Relaxed surfaces of RbCu2I3 (Cmcm)

Miller indices refer to the conventional cell with roughly a = 11.2 Å, b = 13.8 Å, c = 5.3 Å. A slab's termination, or an adsorbate's site, needn't be the most stable one. Unless it was free, the lattice is the bulk crystal's, which may come from another functional.

A (010) slab (8 Cu, 12 I and 4 Rb atoms), relaxed in r2SCAN+rVV10:
24
Lattice="5.3142 0 0 0 11.0543 0 0 0 27.8455" pbc="T T F"
I 1.329 2.337 8.712
I 1.329 8.717 8.712
I 3.986 5.527 8.885
Rb 3.986 0 9.294
Cu 2.683 3.771 10.395
Cu 5.288 3.771 10.395
Cu 2.683 7.283 10.395
Cu 5.288 7.283 10.395
I 1.329 5.527 11.959
I 3.986 2.335 12.183
I 3.986 8.719 12.183
Rb 1.329 0 13.393
Rb 3.986 5.527 14.453
I 1.329 3.192 15.663
I 1.329 7.862 15.663
I 3.986 0 15.887
Cu 0.026 1.756 17.451
Cu 2.631 1.756 17.451
Cu 0.026 9.298 17.451
Cu 2.631 9.298 17.451
Rb 1.329 5.527 18.552
I 1.329 0 18.96
I 3.986 3.19 19.134
I 3.986 7.865 19.134

A (221) slab (16 Cu, 24 I and 8 Rb atoms), relaxed in r2SCAN+rVV10:
48
Lattice="8.7214 0 0 1.7157 13.6411 0 0 0 28.0558" pbc="T T F"
I 4.609 5.858 8.693
I 5.732 12.273 8.709
I 1.929 2.328 8.816
Cu 4.158 1.146 9.008
I 7.959 8.652 9.029
I 6.451 2.219 9.054
Rb 2.902 9.011 9.078
Cu 7.969 11.172 9.149
I 10.2 12.3 9.434
Cu 4.007 3.582 9.728
Rb 8.421 5.131 9.677
Cu 7.868 13.472 10.119
Cu 4.152 5.692 11.231
Cu 6.295 1.877 11.749
Rb 3.782 13.6 11.894
I 4.664 10.066 12.024
I 1.908 6.718 12.068
I 4.02 3.192 12.344
I 6.431 6.371 12.484
Rb 8.395 9.574 12.612
I 7.497 13.115 12.642
I 8.543 2.778 12.738
Cu 4.144 7.707 12.932
Cu 6.329 3.862 13.512
Cu 4.108 9.779 14.544
Cu 6.293 5.934 15.124
I 1.894 10.863 15.318
I 2.94 0.526 15.414
Rb 2.042 4.068 15.444
I 4.006 7.27 15.572
I 6.417 10.449 15.712
I 5.773 3.575 16.032
I 8.529 6.923 15.987
Rb 6.655 0.041 16.162
Cu 4.142 11.764 16.307
Cu 6.285 7.949 16.825
Cu 2.569 0.169 17.937
Cu 6.43 10.059 18.327
Rb 2.016 8.511 18.379
I 0.237 1.341 18.622
Cu 2.468 2.469 18.907
Rb 7.535 4.631 18.977
I 2.478 4.989 19.026
I 3.986 11.422 19.001
Cu 6.279 12.495 19.048
I 8.508 11.314 19.24
I 4.705 1.369 19.347
I 5.828 7.783 19.363

A (110) slab (8 Cu, 12 I and 4 Rb atoms), relaxed in r2SCAN+rVV10:
24
Lattice="5.3142 0 0 0 8.7214 0 0 0 31.5776" pbc="T T F"
I 1.329 3.953 7.841
Rb 1.329 0.327 9.142
Cu 0.015 4.537 9.962
Cu 2.642 4.537 9.962
I 3.986 6.761 10.059
I 3.986 2.277 10.603
I 1.329 4.64 12.375
Cu 0.013 2.37 12.94
Cu 2.644 2.37 12.94
I 1.329 0.13 12.981
Rb 3.986 6.611 14.09
I 3.986 2.856 15.096
I 1.329 5.866 16.482
Rb 1.329 2.111 17.488
Cu 2.67 6.351 18.637
Cu 5.301 6.351 18.637
I 3.986 8.592 18.597
I 3.986 4.082 19.203
I 1.329 6.444 20.975
I 1.329 1.961 21.519
Cu 2.672 4.185 21.616
Cu 5.299 4.185 21.616
Rb 3.986 8.394 22.436
I 3.986 4.768 23.737

A (201) slab (12 Cu, 18 I and 6 Rb atoms), relaxed in r2SCAN+rVV10 with the first 12 atoms held:
36
Lattice="10.2129 0 0 1.3001 10.1298 0 0 0 26.0634" pbc="T T F"
I 2.196 4.24 11.781
Cu 4.786 4.211 11.788
Rb 9.187 2.56 12.074
I 5.45 6.808 12.074
Cu 8.11 7.136 12.36
I 8.41 9.708 12.367
I 3.103 0.422 13.696
Cu 3.403 2.994 13.704
I 6.063 3.322 13.989
Rb 2.326 7.57 13.989
Cu 6.727 5.919 14.275
I 9.317 5.889 14.283
I 5.21 7.008 7.844
I 8.503 9.562 8.094
Rb 2.302 4.989 8.38
I 0.584 1.855 8.697
Cu 7.498 7.378 8.883
Cu 10.769 9.902 9.145
I 5.734 3.003 9.691
Cu 6.036 5.539 9.849
Rb 3.654 0.03 10.043
I 8.878 5.654 10.117
I 1.84 8.144 10.44
Cu 9.357 8.269 10.423
Cu 2.156 1.861 15.641
I 9.673 1.986 15.623
I 2.635 4.476 15.947
Rb 7.859 10.099 16.02
Cu 5.477 4.591 16.215
I 5.779 7.126 16.372
Cu 0.744 0.228 16.919
Cu 4.015 2.751 17.18
I 10.929 8.275 17.366
Rb 9.211 5.141 17.684
I 3.01 0.568 17.969
I 6.303 3.122 18.22

A (131) slab (16 Cu, 24 I and 8 Rb atoms), relaxed in r2SCAN+rVV10 with the first 20 atoms held:
48
Lattice="10.2129 0 0 -3.2174 11.8358 0 0 0 28.0115" pbc="T T F"
Cu 7.633 7.329 11.834
Rb 3.204 9.016 11.803
I 7.11 0.746 12.116
I 0.081 6.974 12.085
I 6.915 4.862 12.648
I -0.115 11.09 12.617
Rb 3.791 2.82 12.93
Cu -0.638 4.506 12.898
Cu -1.197 8.898 13.474
I 6.426 8.899 13.504
Cu 0.745 6.075 14.538
I 3.335 6.075 14.507
Rb 9.187 0.318 15.081
Cu 0.186 10.467 15.113
I -0.338 3.884 15.395
I 2.846 10.111 15.363
I 5.868 2.392 15.895
I -0.533 8 15.927
Rb 6.556 5.958 16.209
Cu 2.127 7.644 16.177
I 4.746 11.377 8.023
I 7.501 3.751 8.677
Rb 0.263 5.888 8.67
I 0.976 9.373 8.807
Cu 2.336 11.502 8.751
I 3.945 1.586 9.14
I 7.291 7.845 9.282
Cu 5.078 3.807 9.406
Cu 7.158 1.372 9.635
Rb -2.272 11.298 9.783
I 3.613 5.698 10.205
Cu 6.223 5.803 10.311
I 0.552 2.923 11.182
Cu 8.193 2.989 11.292
Cu 4.785 0.149 16.719
I 2.213 0.215 16.829
Cu 3.538 9.17 17.7
I 6.147 9.275 17.807
Rb 1.819 3.675 18.228
Cu 5.82 1.766 18.376
Cu 4.683 11.166 18.605
I 2.47 7.128 18.729
I 9.033 1.552 18.872
I -1.429 5.601 19.205
Cu 7.425 3.471 19.261
Rb -0.716 9.085 19.342
I 2.26 11.222 19.334
I 5.015 3.597 19.988
